Relaxed surfaces of BaK2Ga4Si8Te24 (P422)

Miller indices refer to the conventional cell with roughly a = 8.4 Å, c = 19.6 Å. A slab's termination, or an adsorbate's site, needn't be the most stable one. Unless it was free, the lattice is the bulk crystal's, which may come from another functional.

A (100) slab (2 Ba, 8 Ga, 4 K, 16 Si and 48 Te atoms), relaxed in r2SCAN+rVV10 with the first 37 atoms held:
78
Lattice="8.3997 0 0 0 19.6832 0 0 0 31.2698" pbc="T T F"
Te 6.928 1.71 12.231
Te 1.371 4.907 12.21
Te 7.002 8.105 12.174
Te 1.398 11.578 12.174
Te 7.029 14.776 12.21
Te 1.472 17.973 12.231
Ga 0 0 13.572
Si 0 3.284 13.572
Si 0 6.528 13.572
Ga 0 9.842 13.572
K 4.2 9.842 13.572
Si 0 13.155 13.572
Si 0 16.399 13.572
Te 1.472 1.71 14.913
Te 7.029 4.907 14.934
Te 1.371 14.776 14.934
Te 6.928 17.973 14.913
Te 1.398 8.105 14.97
Te 7.002 11.578 14.97
Te 5.541 1.71 16.3
Te 2.859 17.973 16.3
Te 2.838 4.907 16.401
Te 5.598 8.105 16.374
Te 2.802 11.578 16.374
Te 5.562 14.776 16.401
Ba 0 0 17.772
Ga 4.2 0 17.772
Si 4.2 3.284 17.772
Si 4.2 6.528 17.772
K 0 9.842 17.772
Ga 4.2 9.842 17.772
Si 4.2 13.155 17.772
Si 4.2 16.399 17.772
Te 2.859 1.71 19.244
Te 2.802 8.105 19.169
Te 5.598 11.578 19.169
Te 5.541 17.973 19.244
Te 5.545 8.1 7.814
Te 2.854 11.583 7.814
Te 5.596 1.677 7.946
Te 2.804 18.007 7.946
Te 2.943 4.877 7.962
Te 5.456 14.806 7.962
Ga 4.2 9.842 9.232
Si 4.272 6.547 9.317
K 0 9.842 9.314
Si 4.128 13.136 9.317
Ga 4.2 0 9.41
Si 4.271 3.3 9.386
Si 4.129 16.383 9.386
Ba 0 0 9.579
Te 5.638 4.937 10.721
Te 2.809 8.109 10.661
Te 5.591 11.574 10.661
Te 2.762 14.746 10.721
Te 2.878 1.745 10.846
Te 5.522 17.938 10.846
Te 5.595 4.907 19.104
Te 2.805 14.776 19.104
Te 1.333 4.947 20.479
Te 7.067 14.736 20.479
Te 6.924 1.685 20.56
Te 6.958 8.161 20.605
Te 1.442 11.523 20.605
Te 1.476 17.998 20.56
Si 0.026 3.261 21.862
Si 8.395 6.529 21.918
Si 0.004 13.154 21.918
Si 8.374 16.422 21.862
Ga 0 0 22.013
Ga 0 9.842 22.055
K 4.2 9.842 22.12
Te 7.025 4.877 23.207
Te 1.375 14.806 23.207
Te 1.409 1.762 23.279
Te 6.991 17.921 23.279
Te 1.295 8.054 23.44
Te 7.105 11.63 23.44

A (112) slab (3 Ba, 12 Ga, 6 K, 24 Si and 72 Te atoms), relaxed in r2SCAN+rVV10:
117
Lattice="11.879 0 0 0 22.9899 0 0 0 31.0555" pbc="T T F"
Te 8.902 4.437 8.442
Ga 8.89 6.869 8.367
Te 9.402 15.808 8.538
Te 6.909 8.528 8.568
Te 10.844 8.558 8.572
Ga 8.96 18.205 8.556
Te 6.996 19.831 8.73
Te 8.9 0.62 8.781
Te 8.804 12.265 8.753
Te 10.936 19.93 8.763
Si 8.865 9.846 9.461
Si 8.913 21.22 9.577
Te 2.95 7.205 9.818
Te 3.126 18.607 10.081
K 6.004 5.359 10.23
K 11.794 5.365 10.223
Si 2.932 9.515 10.237
Te 2.957 3.244 10.302
Te 2.984 14.803 10.374
Si 2.941 20.935 10.354
Te 4.869 11.017 10.511
Te 0.977 10.977 10.593
Ba 11.874 16.947 10.621
Te 0.997 22.436 10.61
Te 4.889 22.43 10.585
Si 8.87 12.558 11.249
Si 2.956 0.944 11.302
Si 8.906 1.001 11.266
Si 2.925 12.475 11.314
Te 8.862 10.146 11.982
Te 6.893 13.939 12.035
Te 6.926 2.352 12.069
Te 10.887 2.351 12.068
Te 8.911 6.35 12.111
Te 8.886 21.608 12.084
Te 10.87 13.798 12.202
Te 8.804 17.829 12.214
Ga 2.966 3.833 12.877
Ga 8.906 3.861 12.919
Ga 2.972 15.315 12.961
Ga 8.898 15.333 12.997
Te 0.999 5.343 13.732
Te 4.953 5.313 13.737
Te 4.963 16.835 13.738
Te 2.97 1.349 13.787
Te 2.868 12.823 13.815
Te 3.049 9.068 13.851
Te 1.01 16.702 14.034
Te 2.98 20.529 13.976
Si 2.985 6.658 14.581
Si 8.915 6.686 14.62
Si 3.003 18.117 14.71
Si 8.905 18.131 14.731
Te 8.916 0.256 15.542
K 5.974 2.288 15.528
K 11.853 2.288 15.528
Te 8.916 4.32 15.513
Te 6.976 8.06 15.465
Te 10.846 8.067 15.474
Te 9.007 11.818 15.464
Ba 5.965 13.783 15.528
Te 9.007 15.748 15.591
Te 6.976 19.506 15.59
Te 10.846 19.499 15.581
Si 3.003 9.449 16.346
Si 8.905 9.435 16.324
Si 8.915 20.88 16.436
Si 2.985 20.908 16.475
Te 1.01 10.864 17.021
Te 2.98 7.037 17.079
Te 2.868 14.743 17.24
Te 3.049 18.498 17.204
Te 2.97 3.227 17.269
Te 4.963 10.731 17.318
Te 0.999 22.223 17.324
Te 4.953 22.253 17.318
Ga 8.906 0.715 18.136
Ga 8.898 12.233 18.059
Ga 2.972 12.251 18.095
Ga 2.966 0.743 18.179
Te 8.804 9.738 18.841
Te 10.87 13.768 18.854
Te 8.911 21.216 18.944
Te 6.926 2.224 18.987
Te 10.887 2.226 18.987
Te 8.886 5.958 18.972
Te 6.893 13.628 19.02
Te 8.862 17.42 19.074
Si 2.925 15.091 19.741
Si 2.956 3.632 19.754
Si 8.906 3.575 19.79
Si 8.87 15.009 19.806
Te 0.997 5.13 20.445
Ba 11.874 10.619 20.435
Te 4.889 5.136 20.47
Te 4.869 16.55 20.544
Te 0.977 16.589 20.463
Si 2.941 6.631 20.702
Te 2.984 12.763 20.682
Te 2.957 1.332 20.753
Si 2.932 18.051 20.819
K 6.004 22.207 20.826
K 11.794 22.202 20.833
Te 3.126 8.959 20.975
Te 2.95 20.361 21.238
Si 8.913 6.347 21.479
Si 8.865 17.72 21.594
Te 8.9 3.956 22.275
Te 10.936 7.637 22.292
Te 6.996 7.736 22.326
Te 8.804 15.302 22.303
Ga 8.96 9.362 22.499
Te 9.402 11.758 22.517
Te 6.909 19.038 22.488
Te 10.844 19.008 22.484
Te 8.902 0.139 22.614
Ga 8.89 20.697 22.688

A (210) slab (3 Ba, 12 Ga, 6 K, 24 Si and 72 Te atoms), relaxed in r2SCAN+rVV10 with the first 45 atoms held:
117
Lattice="18.7823 0 0 0 19.6832 0 0 0 28.9857" pbc="T T F"
Te 3.795 1.71 12.235
Te 3.754 8.105 12.32
Te 3.714 14.776 12.3
Te 5.637 11.578 12.948
Te 5.655 17.973 12.856
Te 5.682 4.907 12.956
Te 1.261 4.907 13.526
Ga 7.513 0 13.573
Si 7.513 3.284 13.573
Te 13.765 4.907 13.62
Si 7.513 6.528 13.573
Ga 7.513 9.842 13.573
K 16.904 9.842 13.573
Te 1.253 11.578 13.57
Te 13.772 11.578 13.576
Si 7.513 13.155 13.573
Si 7.513 16.399 13.573
Te 1.161 17.973 13.552
Te 13.865 17.973 13.593
Te 9.344 4.907 14.19
Te 9.388 11.578 14.198
Te 9.371 17.973 14.29
Te 11.272 8.105 14.826
Te 11.312 14.776 14.846
Te 11.231 1.71 14.91
Te 0.541 1.71 15.413
Te 6.887 8.105 15.448
Te 6.908 14.776 15.408
Ba 3.756 0 15.451
Ga 13.148 0 15.451
Te 6.972 1.71 15.489
Si 13.148 3.284 15.451
Si 13.148 6.528 15.451
Te 0.625 8.105 15.454
K 3.756 9.842 15.451
Ga 13.148 9.842 15.451
Si 13.148 13.155 15.451
Te 0.605 14.776 15.494
Si 13.148 16.399 15.451
Te 15.064 1.71 15.992
Te 15.023 8.105 16.076
Te 14.983 14.776 16.056
Te 16.925 17.973 16.612
Te 16.951 4.907 16.712
Te 16.907 11.578 16.704
Te 15.556 8.116 7.849
Te 15.576 1.652 8.004
Te 15.379 14.841 8.036
K 18.702 9.906 8.11
Ba 18.545 19.551 8.514
Te 13.061 11.544 8.983
Te 13.266 4.894 9.117
Te 13.04 18.053 9.164
Ga 14.914 9.849 9.717
Si 15.054 6.561 9.762
Te 2.561 11.573 9.826
Si 14.8 13.141 9.825
Te 2.532 17.976 9.832
Si 15.056 3.315 9.875
Te 2.512 4.917 9.884
Si 14.78 16.374 9.926
Ga 14.924 0.004 9.974
Te 16.892 4.945 10.428
Te 16.748 11.635 10.4
Te 16.68 17.873 10.757
Te 0.017 8.108 11.037
Te 0.047 14.764 11.039
Te 18.728 1.75 11.26
Te 14.327 8.119 11.608
Te 8.105 1.709 11.656
Si 1.914 3.318 11.72
Si 1.89 6.551 11.723
Te 8.038 8.103 11.68
Ga 1.921 9.854 11.705
K 11.189 9.871 11.697
Si 1.881 13.132 11.682
Te 14.087 14.719 11.68
Te 8.11 14.785 11.737
Si 1.863 16.373 11.719
Ga 1.889 0.003 11.756
Te 14.471 1.781 11.817
Ba 11.295 0.012 11.936
Si 0.013 3.278 17.344
Te 6.277 4.94 17.285
Te 12.489 4.909 17.252
Si 0.004 6.519 17.337
Ga 18.742 9.832 17.341
Te 6.321 11.522 17.323
Te 12.605 11.575 17.324
Si 18.769 13.153 17.309
Si 18.779 16.45 17.288
Te 6.346 17.981 17.262
Te 12.483 17.96 17.265
Ga 18.713 0.019 17.382
K 9.431 9.807 17.413
Te 1.861 4.919 17.898
Te 1.858 11.568 17.958
Te 1.852 17.996 18.039
Te 3.79 14.744 18.468
Te 3.751 1.692 18.608
Te 3.811 8.115 18.59
Si 5.696 3.242 19.087
Si 5.62 13.15 19.142
Te 18.171 14.795 19.106
Si 5.599 16.409 19.111
Te 18.163 1.761 19.206
Si 5.699 6.516 19.162
Te 18.093 8.1 19.177
Ga 5.705 19.679 19.225
Ga 5.707 9.829 19.259
Te 7.566 1.73 19.713
Te 7.442 14.779 19.686
Te 7.511 8.074 19.95
Te 5.087 4.86 20.933
K 1.963 9.827 20.977
Te 5.058 17.919 21.006
Te 5.136 11.609 21.081

A (101) slab (2 Ba, 8 Ga, 4 K, 16 Si and 48 Te atoms), relaxed in r2SCAN+rVV10 with the first 35 atoms held:
78
Lattice="8.3997 0 0 0 21.4005 0 0 0 31.1816" pbc="T T F"
Si 0 7.154 12.39
Si 4.2 17.827 12.378
Te 5.598 1.409 12.985
Te 1.472 12.111 13.048
Te 7.002 5.155 13.057
Te 2.859 15.802 13.115
Si 0 10.138 13.663
Si 4.2 20.811 13.652
Te 2.802 4.604 14.348
Te 1.371 8.11 14.279
Te 5.562 18.782 14.276
Te 6.928 15.258 14.39
K 0 2.458 14.952
Ga 4.2 2.458 14.952
Ga 0 13.158 14.952
Te 6.928 11.059 15.514
Te 2.802 0.312 15.556
Te 5.562 7.534 15.628
Te 1.371 18.207 15.626
Si 0 16.179 16.241
Si 4.2 5.505 16.253
Te 2.859 10.514 16.79
Te 7.002 21.162 16.847
Te 5.598 3.507 16.919
Te 1.472 14.205 16.857
Si 4.2 8.49 17.526
Si 0 19.163 17.515
Te 2.838 6.458 18.15
Te 5.541 13.661 18.132
Te 7.029 17.137 18.131
Te 1.398 2.956 18.211
Ga 0 0.81 18.815
K 4.2 0.81 18.815
Ba 0 11.51 18.815
Ga 4.2 11.51 18.815
Te 5.58 10.798 7.972
Te 1.341 21.355 8.021
Te 5.442 6.609 8.542
Te 1.214 17.212 8.783
Te 7.014 2.997 9.048
Si 4.666 8.754 9.01
Te 2.799 13.727 9.09
Si 0.428 19.399 9.185
Si 8.358 1.067 9.86
Si 4.173 11.763 9.85
Te 1.236 6.313 10.357
Te 5.512 16.939 10.391
Te 2.928 9.641 10.539
Te 7.11 20.359 10.667
Ga 8.342 4.145 11.023
K 4.187 4.362 11.039
Ga 4.165 14.797 11.084
Ba 0.006 14.904 11.221
Te 1.443 2.032 11.639
Te 2.9 19.872 11.706
Te 7.048 9.19 11.768
Te 5.558 12.668 11.759
Te 1.405 20.064 19.408
Te 7.055 5.872 19.527
Te 5.55 9.367 19.475
Te 2.881 16.554 19.564
Si 0.017 3.847 20.137
Si 4.228 14.487 20.137
Te 6.997 1.848 20.772
Te 1.485 8.817 20.833
Te 2.845 12.5 20.818
Te 5.704 19.456 20.792
Si 0.03 6.821 21.437
Si 4.286 17.439 21.461
Te 7.101 12.116 21.947
Te 1.402 4.782 22.01
Te 5.599 15.389 22.059
Te 2.863 1.338 22.179
Ga 7.894 9.827 22.223
Ga 3.814 20.51 22.244
K 0.119 20.631 22.711
Te 7.029 7.698 23.322
Te 2.983 18.37 23.415

A (212) slab (3 Ba, 12 Ga, 6 K, 24 Si and 72 Te atoms), relaxed in r2SCAN+rVV10 with the first 51 atoms held:
117
Lattice="18.7823 0 0 3.7565 21.0683 0 0 0 28.1042" pbc="T T F"
Si 5.635 16.309 12.043
Te 7.47 18.039 12.03
Te 1.161 0.404 12.06
Te 13.865 0.419 12.099
Te 11.231 4.084 12.109
Si 13.148 5.747 12.053
Te 6.972 4.291 12.65
Te 19.323 4.264 12.579
Si 11.269 20.01 12.641
Te 9.371 0.667 12.749
Te 16.951 7.714 12.652
Si 18.782 9.448 12.651
Te 15.064 4.47 13.12
Ba 3.756 2.679 13.224
Ga 13.148 2.679 13.224
Te 12.53 7.917 13.185
Ga 5.635 13.213 13.224
K 15.026 13.213 13.224
Te 6.252 7.95 13.273
Te 3.759 11.368 13.259
Si 18.782 6.417 13.808
Te 1.831 8.154 13.806
Te 11.895 11.592 13.846
Te 18.157 11.59 13.841
Te 9.394 15.283 13.776
Si 11.269 16.978 13.798
Si 5.635 10.118 14.406
Te 7.51 11.814 14.428
Te 5.01 15.505 14.357
Te 17.529 15.506 14.362
Te 15.069 18.947 14.409
Si 16.904 20.679 14.395
Te 16.925 1.495 14.919
Te 13.145 15.728 14.943
Te 10.664 19.147 14.934
Ga 18.782 3.349 14.979
Ga 11.269 13.883 14.979
K 20.661 13.883 14.979
Te 4.362 19.178 15.014
Te 18.739 19.378 15.54
Te 12.43 1.743 15.57
Te 6.352 1.758 15.608
Te 3.718 5.424 15.619
Si 5.635 7.087 15.563
Si 16.904 17.648 15.552
Te 11.81 5.603 16.088
Si 18.782 0.281 16.15
Te 18.241 5.63 16.159
Te 9.438 9.053 16.162
Si 11.269 10.788 16.161
Te 1.858 2.007 16.259
Te 19.259 16.47 7.992
Te 16.801 19.867 7.996
Ga 14.759 0.698 8.571
Te 6.212 20.15 8.576
Te 14.062 3.029 8.83
Te 20.573 20.334 9.04
Te 8.115 2.99 9.062
Si 18.714 18.639 9.133
Te 5.648 6.403 9.215
Te 7.005 10.479 9.518
Te 11.322 9.94 9.626
Si 7.307 8.153 9.701
Ba 11.298 1.361 9.838
Te 3.726 3.334 9.836
Te 13.796 6.561 9.777
K 3.692 11.696 9.766
Ga 2.5 1.225 9.948
Te 16.859 13.871 10.176
Si 7.526 5.073 10.326
Te 19.273 10.189 10.307
Ga 12.947 11.846 10.314
Si 18.691 15.584 10.28
Te 9.317 6.908 10.399
Te 15.061 10.429 10.762
Te 6.23 14.153 10.845
Si 13.173 8.749 10.859
Te 12.417 14.148 10.89
Te 3.784 17.597 10.912
Si 5.614 19.33 10.873
Te 5.69 0.163 11.367
Ga 7.511 2.018 11.449
K 9.371 12.478 11.397
Ga 18.704 12.499 11.391
Te 20.613 14.32 11.354
Te 18.142 17.766 11.437
Te 11.915 17.84 11.526
Ba 15.018 4.196 16.524
Te 17.429 9.262 16.577
Te 7.476 5.858 16.725
Si 11.501 7.837 16.689
Te 5.028 9.265 16.685
Ga 5.631 4.034 16.822
Te 15.029 12.763 16.819
K 7.459 14.571 16.794
Ga 16.986 14.581 16.777
Si 3.724 18.346 17.337
Te 13.118 9.531 17.4
Te 4.396 12.901 17.448
Te 10.668 12.923 17.368
Te 20.61 16.681 17.441
Te 7.546 20.138 17.733
Si 5.574 0.931 17.846
Si 16.94 11.474 17.824
Ga 3.931 15.237 17.907
Te 16.414 16.865 17.9
Te 18.785 13.123 18.033
K 13.166 15.476 18.413
Si 9.531 18.875 18.442
Te 21.947 20.54 18.445
Si 16.338 8.446 18.627
Te 5.562 17.148 18.574
Te 9.825 16.551 18.691
Te 11.201 20.594 18.91
Te 5.008 2.963 19.128
Te 15.374 6.408 19.308
Te 16.235 10.439 20.054

A (110) slab (4 Ba, 16 Ga, 8 K, 32 Si and 96 Te atoms), relaxed in r2SCAN+rVV10 with the first 30 atoms held:
156
Lattice="19.6832 0 0 0 23.758 0 0 0 27.679" pbc="T T F"
Te 8.105 2.97 12.847
Te 14.776 2.963 12.802
Te 4.907 8.916 12.802
Te 11.578 8.909 12.847
Te 8.105 14.849 12.847
Te 14.776 14.842 12.802
Te 4.907 20.795 12.802
Te 11.578 20.788 12.847
Te 1.71 2.877 12.859
Te 17.973 9.002 12.859
Te 1.71 14.756 12.859
Te 17.973 20.881 12.859
K 9.842 0 13.839
Ba 0 5.939 13.839
K 9.842 5.939 13.839
K 9.842 11.879 13.839
Ba 0 17.818 13.839
K 9.842 17.818 13.839
Te 17.973 2.877 14.82
Te 11.578 2.97 14.832
Te 8.105 8.909 14.832
Te 1.71 9.002 14.82
Te 11.578 14.849 14.832
Te 17.973 14.756 14.82
Te 8.105 20.788 14.832
Te 1.71 20.881 14.82
Te 4.907 2.963 14.877
Te 14.776 8.916 14.877
Te 4.907 14.842 14.877
Te 14.776 20.795 14.877
K 9.784 6.012 8.054
K 9.899 17.746 8.054
Ba 0 0 8.448
Te 8.094 2.915 8.881
Te 1.707 3.002 8.897
Te 17.909 8.827 8.887
Te 11.593 8.944 8.891
Te 8.091 14.814 8.891
Te 1.775 14.931 8.887
Te 11.59 20.843 8.881
Te 17.976 20.756 8.897
Te 14.779 2.939 8.956
Te 4.892 8.889 8.969
Te 14.791 14.869 8.969
Te 4.904 20.819 8.956
Te 11.563 0.961 10.73
Te 17.972 4.99 10.682
Te 8.111 10.893 10.71
Te 11.572 12.865 10.71
Te 1.711 18.768 10.682
Te 8.12 22.797 10.73
Ga 9.831 2.928 10.841
Te 4.889 4.944 10.841
Te 11.578 4.907 10.842
Te 1.68 6.918 10.798
Ga 19.646 8.97 10.803
Te 1.715 10.881 10.784
Te 17.968 12.877 10.784
Ga 0.037 14.788 10.803
Te 18.003 16.84 10.798
Te 14.795 18.814 10.841
Te 8.105 18.851 10.842
Ga 9.852 20.83 10.841
Te 4.931 1.068 10.894
Si 13.127 2.914 10.876
Si 3.314 2.987 10.89
Si 6.541 3.026 10.856
Si 16.381 3.034 10.879
Ga 19.672 3.028 10.905
Te 14.755 6.927 10.942
Te 8.103 6.956 10.891
Si 3.246 8.919 10.892
Si 6.523 8.947 10.875
Si 13.154 8.869 10.869
Si 16.412 8.852 10.873
Ga 9.855 8.96 10.852
Te 14.775 10.784 10.885
Te 4.909 12.974 10.885
Ga 9.828 14.798 10.852
Si 13.16 14.811 10.875
Si 16.437 14.839 10.892
Si 3.272 14.906 10.873
Si 6.529 14.889 10.869
Te 4.928 16.831 10.942
Te 11.58 16.802 10.891
Ga 0.011 20.73 10.905
Si 3.302 20.724 10.879
Si 13.142 20.732 10.856
Si 6.556 20.844 10.876
Si 16.369 20.771 10.89
Te 14.752 22.69 10.894
Te 17.941 1.026 11.122
Te 1.742 22.732 11.122
Te 1.742 1.034 16.556
Te 17.941 22.724 16.556
Te 4.944 6.984 16.74
Te 14.739 16.774 16.74
Te 8.102 1.025 16.807
Te 14.77 1.01 16.779
Ga 0.008 3.036 16.775
Si 3.3 3.043 16.8
Si 6.555 3.022 16.803
Ga 9.852 3.026 16.837
Si 13.142 2.951 16.822
Si 16.367 2.953 16.787
Te 14.773 4.887 16.844
Si 13.16 8.834 16.803
Si 3.273 8.888 16.807
Si 6.533 8.94 16.813
Ga 9.831 8.856 16.824
Si 16.436 8.914 16.787
Te 4.896 10.84 16.793
Te 11.59 10.826 16.816
Te 8.094 12.932 16.816
Te 14.787 12.918 16.793
Si 3.247 14.844 16.787
Si 13.15 14.818 16.813
Si 6.523 14.924 16.803
Ga 9.852 14.902 16.824
Si 16.41 14.87 16.807
Te 4.91 18.871 16.844
Ga 9.831 20.732 16.837
Si 13.128 20.736 16.803
Si 16.383 20.715 16.8
Ga 19.675 20.722 16.775
Si 3.316 20.805 16.787
Si 6.541 20.807 16.822
Te 4.913 22.748 16.779
Te 11.581 22.733 16.807
Te 11.563 6.889 16.938
Te 18.007 6.916 16.882
Ga 0.035 8.969 16.875
Te 17.963 10.879 16.887
Te 1.721 12.879 16.887
Ga 19.648 14.789 16.875
Te 1.677 16.842 16.882
Te 8.12 16.869 16.938
Te 1.707 4.998 16.996
Te 8.119 4.972 16.973
Te 11.564 18.786 16.973
Te 17.976 18.76 16.996
Te 4.905 3.003 18.724
Te 14.792 8.825 18.708
Te 4.891 14.933 18.708
Te 14.778 20.755 18.724
Te 11.589 3.011 18.799
Te 17.971 2.992 18.781
Te 8.099 8.836 18.788
Te 1.774 8.853 18.792
Te 11.585 14.922 18.788
Te 17.909 14.905 18.792
Te 8.094 20.747 18.799
Te 1.712 20.766 18.781
Ba 0 0 19.228
K 9.842 0 19.621
K 9.842 11.879 19.607

A (312) slab (4 Ba, 16 Ga, 8 K, 32 Si and 96 Te atoms), relaxed in r2SCAN+rVV10 with the first 60 atoms held:
156
Lattice="22.9899 0 0 10.7141 23.5554 0 0 0 26.9519" pbc="T T F"
Te 13.186 13.317 11.408
Si 10.193 0.819 11.821
Si 21.713 0.832 11.813
Si 15.575 12.61 11.813
Si 27.045 12.597 11.821
Te 16.564 0.143 12.216
Te 14.516 4.069 12.212
K 11.495 5.991 12.24
Ba 22.99 5.991 12.24
K 28.347 17.768 12.24
Te 1.098 0.11 12.343
Te 12.564 0.061 12.264
Te 5.04 0.187 12.298
Te 3.047 3.995 12.27
Te 13.901 19.627 12.29
Te 25.326 19.689 12.268
Si 24.267 11.149 12.667
Si 12.797 11.162 12.659
Si 18.129 22.927 12.667
Si 29.649 22.94 12.659
Te 18.963 10.344 13.029
Te 5.739 6.503 13.142
Te 17.251 6.524 13.129
Te 7.452 10.37 13.121
Te 26.656 10.448 13.083
Te 15.183 10.453 13.065
Te 28.394 14.297 13.117
Te 16.874 14.384 13.081
Ga 9.96 9.684 13.522
Ga 21.455 9.684 13.522
Ga 15.318 21.462 13.522
Ga 26.813 21.462 13.522
Te 8.802 1.075 13.91
Te 20.326 1.078 13.908
Te 8.378 16.848 13.927
Te 19.803 16.899 13.883
Te 17.81 20.707 13.855
Te 29.321 20.775 13.923
Te 10.117 20.704 13.972
Te 21.59 20.685 13.968
Si 7.124 8.205 14.386
Si 18.644 8.219 14.378
Si 12.506 19.996 14.378
Si 23.976 19.983 14.386
K 14.564 1.599 14.804
Te 11.543 3.521 14.832
Te 9.495 7.448 14.829
Te 13.495 7.529 14.781
Te 22.968 11.381 14.834
Te 11.448 11.455 14.777
K 8.426 13.377 14.804
Ba 19.921 13.377 14.804
Te 23.108 3.458 14.855
Te 21.019 7.497 14.907
Te 24.961 7.573 14.862
Si 4.346 6.758 15.231
Si 15.866 6.771 15.223
Si 9.728 18.549 15.223
Si 21.198 18.536 15.231
Te 12.115 17.84 15.63
Te 24.29 19.09 7.9
Te 22.512 15.295 8.041
Te 11.074 15.409 7.985
Te 12.812 19.222 7.969
Te 14.524 2.181 8.745
Te 3.02 2.135 8.751
Te 4.766 5.944 8.941
Ga 26.629 18.67 8.917
Te 16.377 5.942 8.984
Ga 15.194 18.747 8.967
Si 23.974 16.95 9.216
Si 12.496 17.04 9.252
Te 16.768 20.593 9.346
Te 26.371 16.17 9.497
Te 30.305 16.311 9.54
Te 14.89 16.296 9.576
Te 28.304 20.308 9.601
K 25.333 22.119 9.611
K 8.282 10.434 9.71
Te 16.858 12.338 9.698
Te 28.306 12.384 9.654
Te 18.842 16.404 9.739
Ba 13.8 22.114 9.793
Si 6.986 5.46 9.884
Te 8.833 6.904 9.93
Si 18.56 5.427 9.991
Si 4.363 3.733 10.14
Si 15.894 3.727 10.134
Te 20.293 7.011 10.125
Si 9.661 15.614 10.067
Si 21.157 15.574 10.158
Te 10.533 2.903 10.449
Te 22.064 2.935 10.43
Te 6.796 3.113 10.627
Te 19.53 22.645 10.603
Te 31.034 22.71 10.559
Te 18.308 3.073 10.704
Ga 13.033 2.282 10.918
Ga 6.83 14.129 10.887
Ga 18.327 14.124 10.869
Ga 1.552 2.278 10.954
Te 22.904 9.466 11.334
Te 20.824 13.329 11.287
Te 9.352 13.413 11.285
Te 11.095 17.274 11.341
Te 11.425 9.462 11.351
Te 24.655 13.295 11.409
Te 22.678 17.207 11.371
Te 15.888 17.758 15.607
Te 25.633 13.978 15.667
Te 23.574 17.855 15.693
Te 25.337 21.688 15.69
Te 13.815 21.77 15.655
Te 14.174 13.939 15.754
Te 27.431 17.814 15.756
Ga 13.039 5.315 16.13
Ga 18.394 17.069 16.083
Ga 24.525 5.32 16.175
Ga 29.932 17.045 16.154
Te 19.237 4.468 16.345
Te 7.751 4.431 16.468
Te 4.019 4.63 16.506
Te 17.284 8.419 16.488
Te 5.746 8.455 16.465
Te 15.518 4.672 16.586
Te 5.696 0.683 16.919
Si 10.204 3.837 16.93
Si 21.685 3.88 16.884
Si 15.589 15.621 16.981
Si 27.08 15.601 16.955
Te 17.166 0.714 17.137
Si 7.598 2.066 17.132
Ba 16.917 20.738 17.108
Si 19.024 2.159 17.163
Te 19.767 10.995 17.325
K 28.524 20.789 17.349
K 11.427 9.03 17.423
Te 19.875 18.838 17.385
Te 31.47 18.78 17.387
Te 8.463 10.878 17.49
Te 17.956 14.939 17.51
Te 21.875 14.915 17.488
Te 29.424 14.871 17.485
Te 10.425 15.006 17.552
Si 24.278 14.146 17.803
Si 12.801 14.212 17.871
Te 21.244 1.631 18.041
Te 9.813 1.566 18.059
Ga 21.66 12.35 18.051
Ga 10.151 12.5 18.147
Te 11.555 5.389 18.318
Te 22.953 5.486 18.258
Te 23.986 11.971 19.021
Te 25.69 15.82 19.043
Te 14.245 15.892 19.083
Te 12.485 12.091 19.195
